Relaxed surfaces of U2V2C3 (C2/m)

Miller indices refer to the conventional cell with roughly a = 11.9 Å, b = 3.1 Å, c = 5.5 Å, beta = 116.0°. A slab's termination, or an adsorbate's site, needn't be the most stable one. Unless it was free, the lattice is the bulk crystal's, which may come from another functional.

A (001) slab (18 C, 12 U and 12 V atoms), relaxed in r2SCAN:
42
Lattice="6.1138 0 0 1.6048 6.0734 0 0 0 29.8023" pbc="T T F"
U 2.526 1.152 8.344
U 3.229 3.799 8.378
C 5.378 5.117 8.574
C 4.734 1.978 8.676
V 5.305 0.179 9.232
V 6.082 3.344 9.169
C 2.853 5.759 9.578
V 4.822 5.216 10.68
V 4.166 2.151 10.755
C 4.905 0.299 11.183
C 5.732 3.382 11.161
U 1.087 1.362 11.448
U 1.846 4.363 11.44
C 3.089 2.435 12.409
C 3.871 5.474 12.428
U 4.223 0.501 13.44
U 5.013 3.544 13.453
C 6.46 1.532 13.71
C 7.256 4.566 13.704
V 1.964 2.73 14.042
V 2.766 5.758 14.042
V 6.342 1.557 15.737
V 7.144 4.602 15.737
C 1.846 2.755 16.069
C 2.654 5.794 16.075
U 3.293 0.743 16.326
U 4.083 3.786 16.339
C 5.217 1.852 17.371
C 6.04 4.886 17.351
U 1.105 2.925 18.332
U 1.951 5.997 18.339
C 2.574 0.904 18.618
C 3.401 3.988 18.597
V 4.14 2.136 19.024
V 5.089 5.144 19.099
C 7.057 4.601 20.201
V 3.001 4.108 20.547
V 2.224 0.943 20.61
C 3.572 2.309 21.104
C 4.533 5.243 21.206
U 5.077 0.488 21.402
U 5.781 3.135 21.435

A (001) slab (18 C, 12 U and 12 V atoms), relaxed in r2SCAN:
42
Lattice="6.1138 0 0 1.6048 6.0734 0 0 0 28.1328" pbc="T T F"
V 1.957 2.735 7.724
V 2.76 5.772 7.724
C 2.692 0.9 7.964
C 3.495 3.937 7.964
U 4.919 1.915 8.223
U 5.721 4.952 8.223
C 0.824 3.026 9.215
C 1.627 6.062 9.215
U 1.962 1.11 10.373
U 2.764 4.146 10.373
C 4.203 2.132 10.478
C 5.005 5.169 10.478
V 5.023 0.29 10.823
V 5.826 3.327 10.823
V 4.142 2.143 12.504
V 4.944 5.18 12.504
C 4.944 0.308 12.876
C 5.747 3.345 12.876
U 1.075 1.341 12.976
U 1.877 4.377 12.976
C 3.045 2.439 14.066
C 3.847 5.476 14.066
U 4.213 0.501 15.157
U 5.015 3.538 15.157
C 6.457 1.534 15.257
C 7.259 4.57 15.257
V 1.948 2.735 15.629
V 2.751 5.772 15.629
V 6.378 1.551 17.31
V 7.18 4.588 17.31
C 1.887 2.746 17.655
C 2.69 5.783 17.655
U 3.325 0.732 17.76
U 4.128 3.769 17.76
C 5.265 1.853 18.918
C 6.068 4.889 18.918
U 1.171 2.963 19.91
U 1.974 6 19.91
C 2.595 0.942 20.168
C 3.397 3.978 20.168
V 4.133 2.143 20.409
V 4.935 5.18 20.409

A (100) slab (12 C, 8 U and 8 V atoms), relaxed in r2SCAN:
28
Lattice="6.1858 0 0 -2.9913 5.409 0 0 0 26.0606" pbc="T T F"
C -2.451 5.097 8.067
U 2.36 0.673 8.78
U 3.752 3.029 8.78
V 5.523 0.397 9.373
V 0.845 3.155 9.392
C -0.748 4.093 10.29
C 0.77 1.37 10.377
C 3.898 1.355 10.426
C 2.372 4.083 10.377
V -0.766 2.307 11.306
V 0.808 4.973 11.306
U 2.352 2.267 12.084
U -2.214 4.958 12.053
C 3.01 0.031 13.027
C 4.629 2.771 13.027
U 5.288 0.536 13.971
U 0.676 3.254 14.002
V 2.22 0.496 14.749
V 3.839 3.239 14.748
C 3.741 1.447 15.629
C 0.684 1.433 15.677
C 2.276 4.129 15.678
C -0.79 4.118 15.765
V 2.116 2.405 16.681
V -2.383 5.057 16.662
U -0.907 2.13 17.274
U 0.896 5.183 17.274
C 0.913 3.114 17.988

A (201) slab (24 C, 16 U and 16 V atoms, net moment 8.7 μB), relaxed in r2SCAN:
56
Lattice="6.2818 0 0 -1.5837 9.5259 0 0 0 26.4546" pbc="T T F"
V 1.568 9.144 7.66
V 4.709 9.155 7.654
C 0.028 7.933 8.005
C 3.109 7.935 7.991
U 1.546 2.535 8.667
U 4.741 2.551 8.667
C 0.012 4.43 8.747
C 3.147 4.363 8.747
U 1.579 6.309 9.011
U 4.695 6.328 9.01
C 0.008 0.772 9.394
C 3.135 0.776 9.352
V -0.022 9.032 9.761
V 3.144 9.04 9.756
V 0 4.237 10.716
V 3.145 4.226 10.71
C 1.569 2.968 11.016
C 4.716 2.964 11.014
U 1.569 6.868 11.626
U 4.702 6.872 11.618
C -0.015 8.823 11.691
C 3.128 8.835 11.688
U 3.139 1.248 11.796
U 0.002 1.257 11.837
C -0.002 5.175 12.535
C 3.138 5.17 12.531
V 1.569 3.898 12.836
V 4.713 3.902 12.837
V -0.011 8.663 13.618
V 3.132 8.667 13.619
C 1.563 7.395 13.924
C 4.703 7.39 13.92
U 0.001 1.782 14.617
U 3.145 1.791 14.658
C 1.573 3.73 14.766
C 4.716 3.742 14.764
U -0.001 5.692 14.837
U 3.132 5.696 14.829
C 1.569 0.075 15.441
C 4.716 0.071 15.439
V 1.556 8.339 15.745
V 4.701 8.328 15.738
V 1.557 3.525 16.699
V 4.723 3.533 16.693
C -0.005 2.267 17.061
C 3.15 2.263 17.103
U 0.006 6.237 17.445
U 3.122 6.256 17.444
C 4.689 8.135 17.707
C 1.554 8.201 17.708
U 1.544 0.488 17.788
U 4.739 0.504 17.787
C 4.673 4.632 18.45
C 1.592 4.629 18.463
V -0.008 3.41 18.8
V 3.133 3.42 18.795
